Relaxed structures from a DFT study of interstitial F in amorphous In-Zn oxide (In:Zn = 1:1)

They can include metastable forms and reference structures, such as a clean host or a free molecule. Learned potentials proposed many of the starting structures, and made any amorphous part.

A periodic cell (FIn36O90Zn36, charge -1), relaxed in r2SCAN:
163
Lattice="12.7732 0 0 0 12.7732 0 0 0 12.7732" pbc="T T T"
O 10.826 9.436 0.072
O 5.044 8.791 0.216
O 2.011 0.338 0.313
O 7.137 0.914 0.341
O 8.918 5.29 0.295
Zn 9.863 6.995 0.331
Zn 1.807 9.47 0.444
Zn 3.515 11.889 0.381
O 4.198 3.041 0.486
Zn 6.589 11.828 0.487
O 0.893 7.81 0.579
In 0.172 12.042 0.636
Zn 0.009 2.468 1.088
O 11.82 4.11 1.074
O 6.122 5.702 1.109
O 3.106 5.816 1.089
O 8.221 8.03 1.054
In 9.158 9.955 1.149
Zn 5.753 1.935 1.212
Zn 8.943 1.075 1.263
Zn 12.036 8.676 1.425
O 3.079 10.379 1.534
O 9.28 12.006 1.64
O 4.496 0.439 1.731
O 12.222 0.779 1.804
O 1.686 3.251 1.839
O 0.355 10.324 1.777
O 9.132 2.943 1.896
Zn 7.703 4.449 1.907
Zn 4.7 4.618 1.91
O 11.003 7.087 1.911
In 2.686 1.404 2.093
Zn 1.946 7.006 2.076
In 4.888 9.575 2.233
Zn 6.937 7.089 2.274
O 6.475 10.987 2.318
Zn 11.962 5.42 2.44
O 6.122 3.272 2.616
O 5.38 7.834 3.158
F 7.189 0.607 3.268
O 0.852 5.909 3.306
O 9.365 9.567 3.332
Zn 5.227 12.333 3.298
O 8.088 5.944 3.414
In 1.937 10.537 3.369
In 8.363 11.59 3.446
O 1.786 0.011 3.527
O 2.207 8.337 3.545
In 10.114 3.12 3.727
In 9.897 7.153 3.714
In 2.003 4.194 3.76
O 3.982 4.938 3.759
In 12.438 0.216 3.887
O 4.043 10.772 3.864
O 3.054 2.317 4.031
O 10.819 5.048 4.074
O 11.863 2.172 4.343
In 5.07 2.795 4.326
O 11.676 8.216 4.33
O 10.543 12.163 4.314
In 4.105 6.976 4.564
In 10.97 10.117 4.717
O 0.213 10.934 4.672
O 4.927 0.637 4.922
In 0.732 7.455 4.931
O 8.932 2.188 5.121
Zn 7.699 5.861 5.395
In 2.711 0.777 5.503
O 8.117 11.833 5.459
O 1.26 3.865 5.64
Zn 9.612 0.461 5.675
O 5.821 6.375 5.74
Zn 4.247 10.547 5.725
O 9.434 6.759 5.778
O 2.478 6.625 5.867
Zn 6.372 12.594 5.915
Zn 10.842 5.375 6.097
O 4.223 8.637 6.131
Zn 7.603 2.917 6.237
O 5.542 3.208 6.237
In 12.496 2.684 6.306
O 0.631 0.817 6.423
O 2.719 11.598 6.436
O 5.955 10.741 6.546
Zn 0.853 10.94 6.518
O 12.501 6.324 6.623
O 0.901 8.93 6.704
O 10.06 9.825 6.651
Zn 5.896 8.032 6.834
Zn 8.024 10.334 6.761
O 7.662 4.69 7.002
O 10.907 3.713 7.116
O 7.039 1.198 7.169
In 1.534 5.232 7.177
In 5.379 5.014 7.333
Zn 9.493 7.975 7.263
O 3.35 1.519 7.423
O 10.234 0.174 7.493
In 2.786 8.448 7.577
O 7.597 8.428 7.589
Zn 10.735 11.092 8.004
O 3.363 4.67 8.12
In 12.563 7.851 8.128
In 5.307 1.806 8.173
O 12.693 11.252 8.202
Zn 3.037 12.297 8.264
Zn 0.146 0.489 8.354
O 0.802 3.517 8.404
In 8.452 0.509 8.495
O 5.151 6.884 8.531
Zn 5.78 10.757 8.455
O 7.762 11.289 8.486
Zn 2.627 2.841 8.647
O 1.712 6.919 8.659
Zn 10.491 2.968 8.835
O 10.639 7.535 8.787
O 4.87 12.438 8.774
Zn 7.756 4.187 8.928
O 5.801 3.748 9.019
O 2.944 9.974 9.027
O 8.684 2.5 9.308
In 7.038 7.595 9.527
O 1.697 0.02 9.598
O 11.783 1.583 9.569
In 3.445 6.099 9.711
O 8.264 5.782 9.872
O 5.941 9.546 9.944
O 10.357 10.799 9.92
In 1.03 10.775 10.027
Zn 10.172 6.018 10.105
O 0.085 8.801 10.128
O 6.108 1.464 10.28
O 3.334 2.276 10.381
In 0.068 3.577 10.361
In 8.209 10.64 10.398
O 10.846 4.181 10.532
O 8.608 8.585 10.649
Zn 5.105 12.72 10.641
O 8.716 12.77 10.562
In 10.796 0.177 10.841
In 10.746 8.896 10.764
In 4.088 9.582 10.988
In 5.091 3.229 11.103
O 1.274 5.209 11.096
Zn 1.992 1.104 11.222
O 3.094 7.64 11.171
In 7.929 1.819 11.319
O 4.07 5.028 11.361
O 6.32 6.989 11.408
In 0.74 7.171 11.367
O 11.205 6.938 11.539
O 12.444 11.914 11.459
O 2.279 10.507 11.697
Zn 7.413 5.457 11.825
O 7.003 3.579 11.923
O 0.896 2.607 11.997
O 4.973 11.495 11.989
O 9.945 1.7 12.248
Zn 6.998 8.607 12.357
O 7.706 10.482 12.421
In 2.414 4.129 12.648
In 4.588 6.734 12.629
In 10.2 3.739 12.68

A periodic cell (FIn36O90Zn36, charge -1), relaxed in HSE06:
163
Lattice="12.7732 0 0 0 12.7732 0 0 0 12.7732" pbc="T T T"
O 10.78 9.382 0.069
O 5.017 8.78 0.232
O 2.018 0.355 0.314
O 7.116 0.927 0.329
O 8.943 5.301 0.296
Zn 9.864 7.026 0.339
O 4.245 3.09 0.418
Zn 3.523 11.91 0.41
Zn 1.804 9.49 0.461
Zn 6.595 11.827 0.488
O 0.896 7.824 0.564
In 0.201 12.059 0.62
Zn 0.049 2.487 1.063
O 11.815 4.092 1.065
O 6.133 5.708 1.112
O 3.12 5.829 1.06
O 8.198 8.055 1.058
In 9.146 9.96 1.147
Zn 5.722 1.94 1.203
Zn 8.901 1.089 1.271
Zn 12.035 8.675 1.401
O 3.073 10.399 1.548
O 9.229 12.005 1.638
O 4.454 0.477 1.76
O 12.268 0.787 1.791
O 1.73 3.244 1.84
O 0.34 10.348 1.756
O 9.129 2.951 1.921
Zn 7.705 4.457 1.927
Zn 4.712 4.616 1.893
O 11.001 7.087 1.928
In 2.63 1.373 2.15
Zn 1.935 6.994 2.06
In 4.86 9.564 2.242
Zn 6.929 7.1 2.282
O 6.435 10.981 2.316
Zn 11.952 5.406 2.429
O 6.107 3.258 2.622
O 5.349 7.833 3.172
F 7.181 0.59 3.267
O 0.849 5.889 3.278
O 9.355 9.588 3.321
Zn 5.191 12.318 3.297
O 8.09 5.964 3.425
In 1.91 10.531 3.369
In 8.339 11.571 3.445
O 2.127 8.367 3.507
O 1.758 12.768 3.554
In 10.109 3.1 3.744
O 3.984 4.919 3.738
In 9.915 7.112 3.731
In 2.014 4.203 3.767
In 12.407 0.194 3.856
O 4.015 10.747 3.874
O 3.031 2.305 4.064
O 10.815 5.021 4.073
O 11.845 2.133 4.348
In 5.05 2.767 4.314
O 10.53 12.149 4.303
O 11.651 8.205 4.365
In 4.129 6.93 4.579
In 10.943 10.108 4.715
O 0.182 10.93 4.667
O 4.911 0.618 4.923
In 0.725 7.451 4.903
O 8.932 2.179 5.129
Zn 7.71 5.865 5.415
O 8.094 11.813 5.447
In 2.712 0.77 5.537
O 1.241 3.87 5.627
Zn 9.594 0.438 5.669
Zn 4.244 10.52 5.727
O 5.824 6.364 5.752
O 2.453 6.571 5.755
O 9.451 6.742 5.79
Zn 6.358 12.583 5.931
Zn 10.868 5.365 6.105
Zn 7.59 2.892 6.239
O 5.555 3.199 6.199
O 4.19 8.606 6.178
In 12.505 2.674 6.28
O 2.711 11.588 6.446
O 0.656 0.841 6.462
Zn 0.834 10.951 6.51
O 12.527 6.32 6.623
O 10.054 9.834 6.648
O 5.936 10.733 6.57
O 0.889 8.928 6.7
Zn 8.007 10.334 6.779
Zn 5.874 8 6.879
O 7.66 4.67 7.003
O 10.943 3.696 7.115
In 1.562 5.239 7.147
O 7.025 1.181 7.189
In 5.407 4.978 7.321
Zn 9.495 7.984 7.261
O 3.372 1.521 7.431
O 10.205 0.167 7.493
O 7.594 8.426 7.595
In 2.75 8.54 7.603
Zn 10.738 11.099 8.008
O 3.387 4.697 8.088
In 12.58 7.83 8.119
In 5.308 1.78 8.201
O 12.698 11.261 8.209
Zn 3.038 12.272 8.284
Zn 0.171 0.497 8.377
O 0.836 3.562 8.431
In 8.448 0.51 8.503
O 5.224 6.836 8.542
Zn 5.789 10.761 8.485
O 7.76 11.29 8.516
Zn 2.652 2.866 8.638
O 1.763 6.942 8.611
Zn 10.512 2.955 8.837
O 10.665 7.53 8.771
O 4.866 12.433 8.797
Zn 7.76 4.185 8.939
O 5.805 3.719 8.998
O 2.921 10.024 9.045
O 8.699 2.494 9.301
In 7.056 7.599 9.541
O 1.7 0.014 9.623
O 11.798 1.585 9.582
In 3.491 6.132 9.669
O 8.276 5.789 9.868
O 10.374 10.781 9.924
O 5.897 9.517 9.95
In 1.009 10.786 10.041
Zn 10.184 6.016 10.104
O 0.099 8.79 10.114
O 6.128 1.46 10.286
O 3.388 2.258 10.352
In 0.088 3.626 10.364
In 8.259 10.649 10.405
O 10.867 4.179 10.535
O 8.752 0.005 10.56
O 8.619 8.598 10.627
In 10.754 8.88 10.746
Zn 5.092 12.742 10.658
In 10.806 0.215 10.852
In 4.074 9.594 11.006
In 5.114 3.252 11.083
O 1.266 5.236 11.127
O 3.114 7.647 11.137
Zn 2.022 1.134 11.214
In 7.934 1.819 11.312
O 4.074 5.045 11.312
O 6.337 7.001 11.419
In 0.752 7.187 11.367
O 11.218 6.946 11.526
O 12.412 11.911 11.474
O 2.26 10.499 11.696
Zn 7.439 5.471 11.83
O 7.031 3.593 11.865
O 0.939 2.642 11.974
O 4.958 11.507 12.001
O 9.93 1.721 12.253
Zn 6.974 8.63 12.363
O 7.71 10.491 12.405
In 2.447 4.145 12.633
In 4.598 6.729 12.603
In 10.197 3.746 12.682
